Relaxed surfaces of BaSb8 (P-1)

Miller indices refer to the conventional cell with roughly a = 7.7 Å, b = 8.6 Å, c = 10.3 Å, alpha = 85.3°, beta = 87.0°, gamma = 71.5°. A slab's termination, or an adsorbate's site, needn't be the most stable one. Unless it was free, the lattice is the bulk crystal's, which may come from another functional.

A (101) slab (4 Ba and 32 Sb atoms), relaxed in r2SCAN:
36
Lattice="8.5848 0 0 -1.673 12.5985 0 0 0 27.282" pbc="T T F"
Sb 5.071 9.499 8.68
Ba 1.875 1.764 8.784
Sb 3.85 4.965 8.966
Sb 1.728 6.851 8.971
Sb 5.847 12.101 9.579
Sb 5.176 1.178 9.722
Sb 0.768 10.809 9.742
Sb -0.502 3.831 10.036
Sb 2.924 9.022 10.436
Sb 6.675 7.645 10.577
Sb 0.569 5.995 11.438
Sb 3.274 0.215 11.595
Sb 3.702 4.583 11.736
Sb 6.118 2.88 11.776
Sb -0.584 9.74 12.021
Sb 6.02 11.722 12.362
Sb 5.003 6.966 12.874
Ba 0.67 2.308 13.406
Ba 2.844 10.269 13.876
Sb 7.095 5.611 14.408
Sb 6.079 0.855 14.92
Sb 4.098 2.837 15.261
Sb -0.188 7.994 15.546
Sb 5.981 9.697 15.506
Sb 0.24 12.362 15.687
Sb 2.945 6.582 15.844
Sb 5.423 4.932 16.705
Sb 0.59 3.555 16.846
Sb 4.016 8.746 17.246
Sb 2.746 1.768 17.54
Sb 6.923 11.399 17.56
Sb 6.251 0.475 17.703
Sb 1.786 5.725 18.311
Sb -0.337 7.612 18.315
Ba 1.639 10.813 18.498
Sb 7.028 3.078 18.602

A (100) slab (4 Ba and 32 Sb atoms), relaxed in r2SCAN with the first 12 atoms held:
36
Lattice="8.5848 0 0 0.6136 10.3613 0 0 0 29.9763" pbc="T T F"
Ba 4.487 3.759 12.853
Sb 1.898 6.359 13.242
Sb 2.864 9.025 13.431
Sb 6.755 0.312 13.932
Sb 6.206 8.063 14.411
Sb 7.488 4.155 14.687
Sb 8.57 6.68 15.29
Sb 1.267 2.772 15.565
Sb 0.105 0.161 16.045
Sb 4.61 1.809 16.545
Sb 5.576 4.475 16.734
Ba 2.987 7.075 17.124
Sb 7.55 2.457 8.291
Sb 5.808 4.719 8.561
Sb 7.225 10.303 8.96
Sb 2.491 1.713 9.089
Sb 3.221 4.43 9.467
Ba 0.517 6.897 9.961
Sb 4.609 0.67 10.769
Sb 7.632 3.84 10.907
Sb 3.992 8.465 10.874
Sb 1.239 2.09 11.617
Sb 9.158 9.928 11.819
Sb 6.105 6.856 11.858
Sb 1.368 3.978 18.119
Sb 6.9 0.906 18.157
Sb 6.234 8.744 18.359
Sb 3.481 2.369 19.102
Sb 8.426 6.994 19.069
Sb 2.864 10.164 19.208
Ba 6.956 3.937 20.015
Sb 4.252 6.405 20.51
Sb 4.982 9.121 20.888
Sb 0.248 0.532 21.016
Sb 1.665 6.115 21.416
Sb 8.508 8.377 21.685
